Relaxed crystal structures

KAlF4 (I41/a), relaxed in PBE:
{"group": "I4_1/a", "origin": 2, "cell": {"a": 5.645, "c": 12.448}, "sites": [["K", "4b", 0, 0.25, 0.625], ["Al", "4a", 0, 0.25, 0.125], ["F", "16f", 0.1245, 0.0315, 0.2008]]}

KLaF4 (P3), no spin, relaxed in PBE:
{"group": "P3", "cell": {"a": 6.612, "c": 7.649}, "sites": [["La", "1b", "1/3", "2/3", 0.125], ["La", "1b", "1/3", "2/3", 0.6289], ["La", "1c", "2/3", "1/3", 0.3798], ["K", "1c", "2/3", "1/3", 0.881], ["K", "1a", 0, 0, 0.3395], ["K", "1a", 0, 0, 0.8202], ["F", "3d", 0.3854, 0.3174, 0.1557], ["F", "3d", 0.378, 0.3101, 0.6007], ["F", "3d", 0.5807, 0.6685, 0.3795], ["F", "3d", 0.5787, 0.6883, 0.8774]]}

KYF4 (P4/mmm), no spin, relaxed in PBE:
{"group": "P4/mmm", "cell": {"a": 3.88, "c": 6.27}, "sites": [["K", "1a", 0, 0, 0], ["Y", "1d", 0.5, 0.5, 0.5], ["F", "4i", 0, 0.5, 0.2977]]}

KSiF5 (P42nm), relaxed in PBE:
{"group": "P4_2nm", "cell": {"a": 5.79, "c": 10.581}, "sites": [["K", "2a", 0, 0, 0], ["Si", "2a", 0, 0, 0.4055], ["F", "2a", 0, 0, 0.2506], ["F", "4c", 0.1736, 0.1736, 0.4824], ["F", "4c", 0.2942, 0.2942, 0.9056]]}

KSiF5 (P42/mmc), relaxed in PBE:
{"group": "P4_2/mmc", "cell": {"a": 6.201, "c": 7.286}, "sites": [["K", "2c", 0, 0.5, 0], ["Si", "2e", 0, 0, 0.25], ["F", "2a", 0, 0, 0], ["F", "8n", 0.1908, 0.1908, 0.25]]}

K3Si2F11 (I4/mmm), relaxed in PBE:
{"group": "I4/mmm", "cell": {"a": 5.731, "c": 15.275}, "sites": [["K", "2b", 0, 0, 0.5], ["K", "4d", 0, 0.5, 0.25], ["Si", "4e", 0, 0, 0.1182], ["F", "2a", 0, 0, 0], ["F", "4e", 0, 0, 0.2304], ["F", "16m", 0.2094, 0.2094, 0.1158]]}

K2AlF5 (P4/mmm), relaxed in PBE:
{"group": "P4/mmm", "cell": {"a": 6.049, "c": 3.758}, "sites": [["K", "2e", 0, 0.5, 0.5], ["Al", "1a", 0, 0, 0], ["F", "1b", 0, 0, 0.5], ["F", "4j", 0.2115, 0.2115, 0]]}
